Relaxed structures from a DFT study of these cases:
- the reaction Hf(Me2amd)* + F* + H(Me2amd)(g) → Hf(Me2amd)2* + HF(g) (Me2amd = N,N'-dimethylacetamidinate) at a top Hf atom (originally bonded to already come out onto the surface, 6.3 Å from its site, and has 6 F) on fluorinated monoclinic HfO2(-111), with 18.3 F per nm²
- the reaction Hf(Me2amd)2* + 2 F* → Hf vacancy + HfF2(Me2amd)2(g) (Me2amd = N,N'-dimethylacetamidinate) at a top Hf atom (originally bonded to already come out onto the surface, 6.3 Å from its site, and has 6 F) on fluorinated monoclinic HfO2(-111), with 18.3 F per nm²
- the reaction Hf* + 4 F* → Hf vacancy + HfF4(g) at a top Hf atom (originally bonded to already come out onto the surface, 6.3 Å from its site, and has 6 F) on fluorinated monoclinic HfO2(-111), with 18.3 F per nm²
- the reaction Hf* + 4 F* + 2 H(Me2amd)(g) → Hf vacancy + HfF2(Me2amd)2(g) + 2 HF(g) (Me2amd = N,N'-dimethylacetamidinate) at a top Hf atom (originally bonded to already come out onto the surface, 6.3 Å from its site, and has 6 F) on fluorinated monoclinic HfO2(-111), with 18.3 F per nm²
- a top Hf atom (originally bonded to already come out onto the surface, 6.3 Å from its site, and has 6 F) carrying 1 Me2amd (the surface has 1 F fewer; Me2amd = N,N'-dimethylacetamidinate) on fluorinated monoclinic HfO2(-111), with 18.3 F per nm²
- a top Hf atom (originally bonded to already come out onto the surface, 6.3 Å from its site, and has 6 F) carrying 2 Me2amd (the surface has 2 F fewer; Me2amd = N,N'-dimethylacetamidinate) on fluorinated monoclinic HfO2(-111), with 18.3 F per nm²

They can include metastable forms and reference structures, such as a clean host or a free molecule. Learned potentials proposed many of the starting structures, and made any amorphous part.

A slab (C8F46H18Hf36N4O48), relaxed in r2SCAN+rVV10 with the first 48 atoms held:
160
Lattice="11.8704 0 0 -4.9449 11.0328 0 0 0 30" pbc="T T F"
F 9.338 1.95 6.002
F 3.736 5.632 6
F -1.868 9.308 6
F 6.496 1.331 6.55
F 0.893 5.012 6.549
F 7.156 8.689 6.55
F 2.478 2.904 6.79
F 8.741 6.584 6.793
F 3.136 10.257 6.793
F -0.059 2.375 6.91
F 6.208 6.051 6.912
F 0.603 9.726 6.913
F 7.902 3.656 7.112
F 2.297 7.333 7.113
F -3.308 11.009 7.113
F 10.588 0.273 7.436
F 4.982 3.952 7.436
F -0.624 7.63 7.437
O 4.238 0.622 7.831
Hf 9.644 2.478 7.787
O -1.368 4.301 7.831
Hf 4.039 6.155 7.787
O 4.898 7.978 7.832
Hf -1.566 9.832 7.787
Hf 6.326 0.195 8.047
Hf 0.721 3.875 8.045
Hf 6.986 7.552 8.046
Hf 3.796 2.488 8.232
Hf -1.809 6.166 8.234
Hf 4.457 9.844 8.233
F 8.348 0.873 8.5
F 2.743 4.551 8.499
F -2.862 8.229 8.502
Hf 0.484 0.349 8.714
Hf 6.749 4.027 8.713
Hf 1.143 7.705 8.713
F 1.806 2.053 8.871
O 5.873 2.157 8.941
F 8.072 5.729 8.873
O 0.267 5.835 8.941
F 2.467 9.407 8.875
O 6.533 9.512 8.942
O -0.677 2.062 9.205
O 5.588 5.74 9.205
O -0.017 9.419 9.206
O 8.494 3.226 9.455
O 2.889 6.904 9.455
O -2.716 10.583 9.456
O 3.792 2.911 10.186
O -1.793 6.57 10.182
O 4.485 10.301 10.159
O 6.596 0.2 10.475
O 1.011 3.874 10.528
O 7.266 7.555 10.488
O 0.208 0.258 10.804
O 6.481 3.948 10.812
O 0.88 7.612 10.824
Hf 5.472 1.998 11.107
Hf -0.098 5.658 11.14
Hf 6.159 9.315 11.076
O 4.851 7.778 11.212
O 4.204 0.419 11.252
Hf -0.261 2.308 11.261
O -1.38 4.085 11.298
Hf 5.966 5.995 11.286
Hf 0.361 9.677 11.296
Hf 8.545 3.503 11.518
O 4.018 5.359 11.544
Hf 2.922 7.135 11.497
O -1.576 9.046 11.542
Hf -2.677 10.863 11.5
O 9.666 1.69 11.622
Hf 8.355 0.127 11.688
Hf -2.823 7.456 11.739
Hf 2.773 3.763 11.82
O 8.009 5.541 12.01
O 2.424 9.232 11.992
O 1.746 1.837 12.051
O 7.233 1.911 12.279
O -3.959 9.265 12.3
O 1.64 5.591 12.377
O 5.062 10.146 12.616
O 4.479 2.833 12.694
O -1.144 6.545 12.673
F -0.19 2.639 13.332
O 5.95 6.338 13.332
O 0.433 9.978 13.368
O 8.717 3.668 13.612
O 3.265 7.411 13.583
O -2.279 10.951 13.593
O 8.049 0.043 13.886
O -3.247 7.332 13.875
O 2.386 3.625 13.952
O 0.167 0.079 14.096
Hf 7.639 5.386 14.096
Hf 2.161 9.165 14.065
Hf 1.442 1.667 14.267
F 0.816 7.468 14.336
Hf 7.699 2.114 14.441
F 6.208 8.702 14.427
Hf -3.532 9.385 14.428
O 6.443 3.763 14.519
Hf 5.207 10.721 14.53
F -0.035 5.151 14.57
F 5.665 1.3 14.66
Hf 1.989 5.59 14.689
Hf -1.284 6.847 14.732
Hf 4.501 3.332 14.774
F 9.764 1.613 14.873
O 4.064 5.259 14.922
Hf 4.83 7.082 14.978
O -1.554 8.849 14.95
Hf -0.699 10.667 15.087
F 3.329 1.644 15.244
F 3.941 9.193 15.265
F 9.206 5.505 15.49
F 6.6 6.178 15.719
F 1.192 9.778 15.73
F 0.634 2.231 15.887
F 2.815 7.124 15.93
F -2.958 10.793 15.875
F 7.853 8.552 16.278
F 7.701 1.95 16.352
F 1.781 4.765 16.379
F 5.906 10.327 16.406
F -0.573 6.85 16.534
F 4.787 3.165 16.661
F 5.2 7.819 16.882
F -0.602 10.937 16.971
H 6.846 4.931 17.969
Hf 6.677 8.902 17.984
H 1.853 0.749 18.299
H 0.509 1.868 18.305
H 5.292 5.679 18.304
H -1.982 6.031 18.328
H 3.16 10.394 18.338
H -1.369 8.443 18.371
H 9.384 1.548 18.543
C 6.314 5.583 18.666
C 0.942 1.015 18.831
N 6.905 6.902 18.772
H 3.334 8.69 18.762
N 6.978 10.902 18.849
C 8.2 7.1 19.032
C 3.622 9.7 19.049
H -1.996 9.951 19.033
N -3.38 8.4 19.052
C -2.012 8.87 19.148
N 5.069 9.791 19.057
C 5.695 10.986 19.145
C -2.65 6.027 19.195
H 8.767 5.045 19.292
C 9.909 1.217 19.446
H 6.273 5.091 19.642
H 1.218 1.318 19.846
H 10.589 2.006 19.756
H 3.2 9.9 20.039
H -2.029 6.235 20.068
H -1.58 8.628 20.125
H 9.155 1.053 20.215

A slab (C8F46H18Hf36N4O48), relaxed in r2SCAN+rVV10 with the first 48 atoms held:
160
Lattice="11.8704 0 0 -4.9449 11.0328 0 0 0 30" pbc="T T F"
F 9.338 1.95 6.002
F 3.736 5.632 6
F -1.868 9.308 6
F 6.496 1.331 6.55
F 0.893 5.012 6.549
F 7.156 8.689 6.55
F 2.478 2.904 6.79
F 8.741 6.584 6.793
F 3.136 10.257 6.793
F -0.059 2.375 6.91
F 6.208 6.051 6.912
F 0.603 9.726 6.913
F 7.902 3.656 7.112
F 2.297 7.333 7.113
F -3.308 11.009 7.113
F 10.588 0.273 7.436
F 4.982 3.952 7.436
F -0.624 7.63 7.437
O 4.238 0.622 7.831
Hf 9.644 2.478 7.787
O -1.368 4.301 7.831
Hf 4.039 6.155 7.787
O 4.898 7.978 7.832
Hf -1.566 9.832 7.787
Hf 6.326 0.195 8.047
Hf 0.721 3.875 8.045
Hf 6.986 7.552 8.046
Hf 3.796 2.488 8.232
Hf -1.809 6.166 8.234
Hf 4.457 9.844 8.233
F 8.348 0.873 8.5
F 2.743 4.551 8.499
F -2.862 8.229 8.502
Hf 0.484 0.349 8.714
Hf 6.749 4.027 8.713
Hf 1.143 7.705 8.713
F 1.806 2.053 8.871
O 5.873 2.157 8.941
F 8.072 5.729 8.873
O 0.267 5.835 8.941
F 2.467 9.407 8.875
O 6.533 9.512 8.942
O -0.677 2.062 9.205
O 5.588 5.74 9.205
O -0.017 9.419 9.206
O 8.494 3.226 9.455
O 2.889 6.904 9.455
O -2.716 10.583 9.456
O 3.804 2.915 10.183
O -1.791 6.585 10.167
O 4.476 10.296 10.167
O 6.61 0.191 10.498
O 1.011 3.877 10.502
O 7.25 7.557 10.482
O 0.209 0.268 10.807
O 6.479 3.942 10.815
O 0.884 7.615 10.821
Hf 5.485 1.985 11.117
Hf -0.108 5.651 11.095
Hf 6.15 9.339 11.108
O 4.201 0.422 11.228
Hf -0.263 2.31 11.255
O -1.381 4.084 11.277
Hf 5.976 5.989 11.286
O 4.852 7.775 11.25
Hf 0.368 9.686 11.308
Hf 8.544 3.5 11.516
Hf 2.932 7.148 11.486
Hf -2.68 10.857 11.515
O 9.67 1.694 11.617
O 4.018 5.364 11.566
O -1.566 9.046 11.557
Hf 8.382 0.115 11.731
Hf -2.858 7.485 11.71
Hf 2.788 3.745 11.79
O 1.745 1.853 12.047
O 8.024 5.545 11.984
O 2.444 9.204 12.026
O 7.244 1.907 12.292
O 1.627 5.584 12.346
O -3.971 9.28 12.302
O -1.182 6.509 12.627
O 5.074 10.154 12.647
O 4.481 2.84 12.695
F -0.174 2.655 13.329
O 5.993 6.311 13.331
O 0.47 10.082 13.353
O 8.725 3.684 13.604
O -2.282 10.996 13.581
O 3.204 7.311 13.653
O -3.225 7.344 13.828
O 8.044 0.033 13.946
O 2.403 3.688 13.939
F 0.736 7.522 14.013
Hf 7.696 5.397 14.092
Hf 2.145 9.161 14.091
O 0.171 0.093 14.235
Hf 1.45 1.666 14.253
Hf 7.696 2.127 14.452
O 6.45 3.799 14.514
Hf 2.012 5.654 14.486
F 6.232 8.743 14.514
F -0.003 5.216 14.586
Hf -1.278 6.914 14.592
Hf -3.534 9.383 14.551
F 5.678 1.348 14.682
Hf 5.189 10.754 14.653
F 9.762 1.68 14.791
Hf 4.51 3.406 14.779
O -1.491 8.878 14.88
Hf 4.938 7.09 14.988
O 3.988 5.328 15.051
Hf -0.701 10.731 15.07
F 3.353 1.714 15.193
F 3.944 9.083 15.227
F 9.32 5.558 15.466
F 6.698 6.188 15.713
F 1.131 9.727 15.728
F 0.78 2.355 15.891
F 2.22 7.292 15.933
F -2.816 10.83 15.888
F 8.042 8.501 16.239
F 7.72 1.996 16.355
F -0.324 7.039 16.411
F 1.668 5.03 16.458
F 5.514 10.582 16.534
F 4.759 3.199 16.661
F 4.439 0.009 16.947
F 4.862 7.37 16.874
H -1.323 3.863 17.422
Hf 1.244 6.632 17.828
H 0.236 3.234 17.931
H 3.206 10.264 17.954
H 1.45 10.303 18.133
C -0.608 3.836 18.252
H -2.906 6.482 18.33
N 2.299 8.437 18.505
C 2.365 9.884 18.545
N -0.132 5.158 18.615
H 4.921 5.497 18.585
H -1.725 8.748 18.675
H 3.612 4.374 18.926
N 3.02 6.36 18.891
H 4.938 8.999 18.909
C -0.947 6.12 19.043
C 3.273 7.69 18.991
H -1.083 3.341 19.103
H 9.127 4.952 19.205
C 4.017 5.351 19.182
C -2.425 5.991 19.184
N -0.288 7.272 19.205
C -0.991 8.515 19.455
H -0.269 9.327 19.482
C 4.511 8.261 19.59
H 2.483 10.255 19.569
H 5.252 7.494 19.791
H -2.771 6.504 20.081
H 4.286 5.342 20.243
H -1.511 8.492 20.418
H 4.259 8.773 20.523

A slab (C8F46H18Hf36N4O48), relaxed in r2SCAN+rVV10 with the first 48 atoms held:
160
Lattice="11.8704 0 0 -4.9449 11.0328 0 0 0 30" pbc="T T F"
F 9.338 1.95 6.002
F 3.736 5.632 6
F -1.868 9.308 6
F 6.496 1.331 6.55
F 0.893 5.012 6.549
F 7.156 8.689 6.55
F 2.478 2.904 6.79
F 8.741 6.584 6.793
F 3.136 10.257 6.793
F -0.059 2.375 6.91
F 6.208 6.051 6.912
F 0.603 9.726 6.913
F 7.902 3.656 7.112
F 2.297 7.333 7.113
F -3.308 11.009 7.113
F 10.588 0.273 7.436
F 4.982 3.952 7.436
F -0.624 7.63 7.437
O 4.238 0.622 7.831
Hf 9.644 2.478 7.787
O -1.368 4.301 7.831
Hf 4.039 6.155 7.787
O 4.898 7.978 7.832
Hf -1.566 9.832 7.787
Hf 6.326 0.195 8.047
Hf 0.721 3.875 8.045
Hf 6.986 7.552 8.046
Hf 3.796 2.488 8.232
Hf -1.809 6.166 8.234
Hf 4.457 9.844 8.233
F 8.348 0.873 8.5
F 2.743 4.551 8.499
F -2.862 8.229 8.502
Hf 0.484 0.349 8.714
Hf 6.749 4.027 8.713
Hf 1.143 7.705 8.713
F 1.806 2.053 8.871
O 5.873 2.157 8.941
F 8.072 5.729 8.873
O 0.267 5.835 8.941
F 2.467 9.407 8.875
O 6.533 9.512 8.942
O -0.677 2.062 9.205
O 5.588 5.74 9.205
O -0.017 9.419 9.206
O 8.494 3.226 9.455
O 2.889 6.904 9.455
O -2.716 10.583 9.456
O 3.798 2.898 10.192
O -1.786 6.6 10.168
O 4.478 10.288 10.162
O 6.598 0.203 10.505
O 1.011 3.868 10.513
O 7.266 7.555 10.475
O 0.213 0.268 10.792
O 6.479 3.937 10.823
O 0.873 7.614 10.819
Hf 5.482 1.998 11.132
Hf -0.102 5.657 11.123
Hf 6.149 9.315 11.067
Hf -0.276 2.311 11.238
O 4.859 7.768 11.211
O 4.201 0.418 11.291
O -1.388 4.088 11.261
Hf 5.973 5.994 11.301
Hf 0.384 9.668 11.305
Hf 8.54 3.501 11.527
Hf 2.928 7.14 11.5
Hf -2.677 10.86 11.485
O 9.662 1.688 11.598
O 4.031 5.349 11.554
O -1.57 9.063 11.594
Hf 8.36 0.114 11.722
Hf -2.843 7.46 11.718
Hf 2.778 3.772 11.802
O 8.019 5.554 11.995
O 2.441 9.197 12.004
O 1.743 1.828 12.05
O 7.236 1.91 12.338
O 1.643 5.588 12.341
O -3.972 9.295 12.271
O -1.19 6.52 12.637
O 5.114 10.14 12.629
O 4.467 2.825 12.715
F -0.184 2.72 13.303
O 5.988 6.342 13.346
O 0.501 10.026 13.352
O 8.695 3.685 13.585
O 3.307 7.372 13.578
O -2.339 10.989 13.737
O 3.124 11.026 13.838
O 2.391 3.663 13.933
O -3.262 7.362 13.87
F 0.765 7.506 14.029
Hf 7.663 5.385 14.107
Hf 2.208 9.106 14.119
O 0.178 0.121 14.223
Hf 1.415 1.76 14.223
Hf -3.531 9.372 14.415
Hf 7.694 2.135 14.501
O 6.416 3.772 14.519
F -0.02 5.162 14.497
F 9.78 1.67 14.605
Hf 1.971 5.667 14.644
Hf 5.195 10.738 14.557
F 5.659 1.344 14.683
Hf -1.251 6.894 14.665
F 6.266 8.758 14.657
Hf 4.466 3.367 14.786
O -1.554 8.898 14.911
O 4.025 5.29 15.02
Hf -0.62 10.686 14.981
Hf 4.879 7.076 15.051
F 3.266 1.647 15.279
F 4.004 9.166 15.284
F 9.292 5.555 15.433
F 6.714 6.234 15.73
F 1.135 9.734 15.73
F 2.48 7.351 15.782
F 0.674 2.225 15.916
F 7.716 0.822 16.153
F 8.4 3.05 16.274
F 1.785 4.814 16.337
F -3.777 9.666 16.294
F -0.316 6.932 16.353
F 10.145 0.066 16.581
F 4.839 3.058 16.647
H -0.469 4.338 16.888
F 4.916 7.428 16.928
F -0.877 10.838 16.869
H -1.925 4.969 17.669
Hf 8.971 1.517 17.75
C -1.041 4.355 17.816
H 3.573 8.98 18.133
H 1.819 9.177 18.137
N 10.41 3.029 18.215
H 1.199 3.197 18.383
H 1.357 1.441 18.534
H -0.423 4.829 18.582
C 2.741 9.44 18.665
H 6.908 10.428 18.678
N 2.95 10.872 18.729
C -0.629 2.14 18.769
C 0.842 2.323 18.92
H 4.914 0.351 18.962
N 7.359 1.971 18.999
H 5.506 2.99 18.986
H 6.944 4.001 18.978
N 10.582 1.035 19.114
C 6.988 0.678 19.179
C 6.519 3.085 19.384
C 6.325 10.856 19.502
H 2.705 8.996 19.666
C 5.669 0.292 19.752
H 5.582 10.12 19.805
H 1.095 2.413 19.98
H 0.742 10.303 20.124
H -4.873 11.03 20.347
H 6.471 3.191 20.473
H 5.378 0.973 20.55

A slab (C8F46H18Hf36N4O48), relaxed in r2SCAN+rVV10 with the first 48 atoms held:
160
Lattice="11.8704 0 0 -4.9449 11.0328 0 0 0 30" pbc="T T F"
F 9.338 1.95 6.002
F 3.736 5.632 6
F -1.868 9.308 6
F 6.496 1.331 6.55
F 0.893 5.012 6.549
F 7.156 8.689 6.55
F 2.478 2.904 6.79
F 8.741 6.584 6.793
F 3.136 10.257 6.793
F -0.059 2.375 6.91
F 6.208 6.051 6.912
F 0.603 9.726 6.913
F 7.902 3.656 7.112
F 2.297 7.333 7.113
F -3.308 11.009 7.113
F 10.588 0.273 7.436
F 4.982 3.952 7.436
F -0.624 7.63 7.437
O 4.238 0.622 7.831
Hf 9.644 2.478 7.787
O -1.368 4.301 7.831
Hf 4.039 6.155 7.787
O 4.898 7.978 7.832
Hf -1.566 9.832 7.787
Hf 6.326 0.195 8.047
Hf 0.721 3.875 8.045
Hf 6.986 7.552 8.046
Hf 3.796 2.488 8.232
Hf -1.809 6.166 8.234
Hf 4.457 9.844 8.233
F 8.348 0.873 8.5
F 2.743 4.551 8.499
F -2.862 8.229 8.502
Hf 0.484 0.349 8.714
Hf 6.749 4.027 8.713
Hf 1.143 7.705 8.713
F 1.806 2.053 8.871
O 5.873 2.157 8.941
F 8.072 5.729 8.873
O 0.267 5.835 8.941
F 2.467 9.407 8.875
O 6.533 9.512 8.942
O -0.677 2.062 9.205
O 5.588 5.74 9.205
O -0.017 9.419 9.206
O 8.494 3.226 9.455
O 2.889 6.904 9.455
O -2.716 10.583 9.456
O 3.797 2.897 10.191
O -1.787 6.599 10.169
O 4.478 10.288 10.162
O 6.598 0.203 10.505
O 1.01 3.867 10.513
O 7.266 7.555 10.475
O 0.213 0.267 10.792
O 6.479 3.937 10.823
O 0.873 7.614 10.818
Hf 5.482 1.998 11.132
Hf -0.102 5.656 11.123
Hf 6.149 9.315 11.067
Hf -0.277 2.311 11.238
O 4.859 7.767 11.212
O 4.201 0.418 11.292
O -1.388 4.088 11.263
Hf 5.973 5.994 11.301
Hf 0.383 9.668 11.305
Hf 8.54 3.501 11.527
Hf 2.927 7.14 11.5
Hf -2.677 10.859 11.485
O 9.662 1.687 11.598
O 4.031 5.348 11.555
O -1.57 9.062 11.594
Hf 8.36 0.114 11.722
Hf -2.843 7.46 11.718
Hf 2.778 3.772 11.801
O 8.019 5.554 11.995
O 2.441 9.196 12.003
O 1.744 1.827 12.05
O 7.235 1.91 12.337
O 1.643 5.588 12.341
O -3.972 9.294 12.272
O -1.19 6.52 12.638
O 5.114 10.14 12.63
O 4.466 2.824 12.715
F -0.185 2.717 13.303
O 5.987 6.342 13.346
O 0.5 10.023 13.352
O 8.695 3.685 13.585
O 3.307 7.371 13.578
O -2.34 10.986 13.738
O 3.123 11.026 13.836
O 2.39 3.662 13.933
O -3.262 7.361 13.87
F 0.765 7.504 14.032
Hf 7.662 5.384 14.107
Hf 2.208 9.105 14.118
O 0.177 0.12 14.226
Hf 1.415 1.758 14.222
Hf -3.532 9.371 14.417
Hf 7.692 2.134 14.5
O 6.415 3.771 14.517
F -0.021 5.159 14.491
F 9.778 1.67 14.604
Hf 1.97 5.665 14.646
Hf 5.194 10.738 14.558
F 5.658 1.342 14.68
Hf -1.252 6.892 14.665
F 6.265 8.757 14.658
Hf 4.466 3.366 14.785
O -1.555 8.895 14.915
O 4.025 5.289 15.019
Hf -0.621 10.684 14.983
Hf 4.878 7.075 15.052
F 3.267 1.645 15.276
F 4.002 9.167 15.285
F 9.291 5.553 15.435
F 6.711 6.232 15.73
F 1.135 9.731 15.73
F 2.482 7.347 15.784
F 0.674 2.223 15.914
F 7.711 0.818 16.149
F 8.395 3.047 16.275
F 1.783 4.81 16.337
F -3.78 9.667 16.295
F -0.315 6.921 16.352
F 10.14 0.069 16.583
F 4.84 3.056 16.646
H -0.536 4.271 16.795
F 4.915 7.429 16.929
F -0.876 10.837 16.87
H -1.876 4.982 17.706
Hf 8.956 1.511 17.751
C -1.015 4.32 17.772
H 3.574 8.968 18.124
H 1.819 9.15 18.132
N 10.407 3.014 18.209
H 1.21 3.049 18.273
H -0.302 4.759 18.472
C 2.739 9.421 18.657
N 2.936 10.856 18.716
H 1.337 1.366 18.822
C -0.651 2.126 18.791
H 6.87 10.405 18.776
H 4.885 0.397 18.996
N 7.336 1.952 18.994
C 0.818 2.313 18.972
H 5.479 2.964 18.991
H 6.914 3.981 19.005
N 10.545 1.031 19.141
C 6.973 0.656 19.173
C 6.49 3.056 19.393
C 6.259 10.851 19.57
H 2.709 8.979 19.659
C 5.66 0.267 19.757
H 5.496 10.126 19.85
H 1.021 2.648 19.993
H 0.714 10.257 20.066
H 6.897 11.025 20.441
H 6.438 3.143 20.484
H 5.411 0.905 20.605

A molecule (C8F2H18HfN4), relaxed in r2SCAN+rVV10:
33
C8F2H18HfN4
Hf 0.869 -0.42 1.162
F 1.443 0.547 2.725
F 1.724 -2.106 1.525
N 0.69 1.431 -0.105
C -0.047 2.658 -0.265
C 1.67 1.061 -0.912
C 2.142 1.826 -2.106
N 2.207 -0.107 -0.545
C 3.264 -0.74 -1.293
H -0.796 2.719 0.524
H -0.574 2.712 -1.225
H 0.59 3.546 -0.178
H 1.966 1.242 -3.012
H 3.219 1.992 -2.043
H 1.64 2.784 -2.204
H 2.98 -0.945 -2.332
H 4.18 -0.138 -1.311
H 3.501 -1.691 -0.818
N -1.2 -0.357 1.884
C -2.018 0.161 2.951
C -1.713 -1.027 0.847
C -3.172 -1.334 0.73
N -0.786 -1.368 -0.031
C -1.065 -2.134 -1.219
H -1.373 0.67 3.665
H -2.554 -0.63 3.489
H -2.763 0.885 2.597
H -3.746 -0.405 0.716
H -3.4 -1.903 -0.167
H -3.506 -1.897 1.603
H -1.761 -1.623 -1.896
H -1.477 -3.125 -0.996
H -0.132 -2.285 -1.762
